Relaxed structures: Fm-3m TbAs(100) on Fm-3m LaN(100)

4 cells of TbAs(100) on 5 of LaN(100), with [01-1] along [01-3]; the film is strained by +1.6% and +1.6% in the plane and −0.2% along its normal. The learned potential PET-MAD placed the film on the substrate, for up to three pairs of terminations. DFT then relaxed up to 6 Å on each side of the interface, with the rest of the substrate held and the rest of the film rigid, and the same atoms of each slab alone.

The interface (16 As, 45 La, 45 N and 16 Tb atoms), relaxed in r2SCAN+rVV10:
122
Lattice="3.7406 7.4812 0 -7.4812 3.7406 0 0 0 46.08" pbc="T T F"
La -7.479 3.743 6.797
La -3.738 3.743 6.797
La 0.002 3.743 6.797
La -3.738 7.483 6.797
La 0.002 7.484 6.797
N -1.877 1.858 6.89
N -5.617 5.598 6.89
N -1.877 5.598 6.89
N 1.864 5.598 6.89
N -1.877 9.339 6.89
N -0.004 0.003 9.242
N -3.744 3.743 9.242
N -0.004 3.743 9.242
N -3.744 7.484 9.242
N -0.004 7.484 9.242
La -1.868 1.871 9.323
La -5.608 5.611 9.323
La -1.868 5.611 9.323
La 1.873 5.611 9.323
La -1.868 9.352 9.323
La 0 0 11.918
N -1.87 1.87 11.918
La -3.741 3.741 11.918
La 0 3.741 11.918
N -5.611 5.611 11.918
N -1.87 5.611 11.918
N 1.87 5.611 11.918
La -3.741 7.481 11.918
La 0 7.481 11.918
N -1.87 9.351 11.918
N 0 0 14.563
La -1.87 1.87 14.563
N -3.741 3.741 14.563
N 0 3.741 14.563
La -5.611 5.611 14.563
La -1.87 5.611 14.563
La 1.87 5.611 14.563
N -3.741 7.481 14.563
N 0 7.481 14.563
La -1.87 9.351 14.563
La 0 0 17.208
N -1.87 1.87 17.208
La -3.741 3.741 17.208
La 0 3.741 17.208
N -5.611 5.611 17.208
N -1.87 5.611 17.208
N 1.87 5.611 17.208
La -3.741 7.481 17.208
La 0 7.481 17.208
N -1.87 9.351 17.208
N 0 0 19.853
La -1.87 1.87 19.853
N -3.741 3.741 19.853
N 0 3.741 19.853
La -5.611 5.611 19.853
La -1.87 5.611 19.853
La 1.87 5.611 19.853
N -3.741 7.481 19.853
N 0 7.481 19.853
La -1.87 9.351 19.853
La 0 0 22.498
N -1.87 1.87 22.498
La -3.741 3.741 22.498
La 0 3.741 22.498
N -5.611 5.611 22.498
N -1.87 5.611 22.498
N 1.87 5.611 22.498
La -3.741 7.481 22.498
La 0 7.481 22.498
N -1.87 9.351 22.498
La 1.867 5.624 25.047
La -1.885 1.887 25.118
N -3.637 3.755 25.099
La -1.898 5.58 25.133
N -3.572 7.491 25.135
N -0.099 0.114 25.162
N -0.032 3.638 25.188
La -5.574 5.582 25.173
N -0.05 7.443 25.174
La -1.871 9.361 25.162
N 1.895 5.544 27.354
N -2.136 9.724 27.549
N -5.219 5.857 27.552
La -0.122 7.263 27.708
La 3.525 7.492 27.739
La 0.27 3.644 27.77
La -3.718 7.72 27.782
La -3.768 3.765 27.865
N -2.367 1.51 28.202
N -1.506 5.171 28.201
Tb -1.144 5.04 30.537
Tb 1.13 8.761 30.528
As 1.932 5.805 30.559
As 0.088 2.073 30.697
As -1.89 7.746 30.687
As -3.801 3.97 30.863
Tb -4.733 6.721 30.971
Tb -2.759 10.433 30.954
Tb -0.03 2.104 33.64
As -0.926 4.901 33.625
Tb 1.837 5.854 33.626
Tb -1.823 7.684 33.637
As 0.954 8.633 33.628
Tb -3.7 3.938 33.701
As -4.675 6.772 33.717
As -2.802 10.494 33.715
As 0.008 2.087 36.548
As -3.732 3.957 36.548
As 1.879 5.828 36.548
As -1.862 7.698 36.548
Tb -0.924 4.892 36.578
Tb -4.664 6.762 36.578
Tb 0.947 8.632 36.578
Tb -2.794 10.503 36.578
Tb 0.007 2.088 39.355
Tb -3.734 3.958 39.355
Tb 1.877 5.828 39.355
Tb -1.864 7.699 39.355
As -0.926 4.893 39.495
As -4.666 6.763 39.495
As 0.945 8.633 39.495
As -2.796 10.504 39.495

The strained slab of Fm-3m TbAs(100) alone (16 As and 16 Tb atoms), relaxed in r2SCAN+rVV10:
32
Lattice="3.7406 7.4812 0 -7.4812 3.7406 0 0 0 22.4" pbc="T T F"
As 0.008 2.078 6.824
As -3.733 3.949 6.824
As 1.878 5.819 6.824
As -1.863 7.689 6.824
Tb -0.93 4.884 6.967
Tb -4.67 6.755 6.967
Tb 0.941 8.625 6.967
Tb -2.8 10.495 6.967
Tb 0.009 2.077 9.739
Tb -3.732 3.947 9.739
Tb 1.879 5.817 9.739
Tb -1.861 7.688 9.739
As -0.927 4.884 9.778
As -4.668 6.754 9.778
As 0.943 8.625 9.778
As -2.798 10.495 9.778
As 0.009 2.074 12.63
As -3.732 3.945 12.63
As 1.879 5.815 12.63
As -1.862 7.685 12.63
Tb -0.924 4.879 12.66
Tb -4.664 6.749 12.66
Tb 0.947 8.62 12.66
Tb -2.794 10.49 12.66
Tb 0.007 2.075 15.437
Tb -3.734 3.945 15.437
Tb 1.877 5.816 15.437
Tb -1.863 7.686 15.437
As -0.925 4.88 15.576
As -4.666 6.75 15.576
As 0.945 8.62 15.576
As -2.796 10.491 15.576
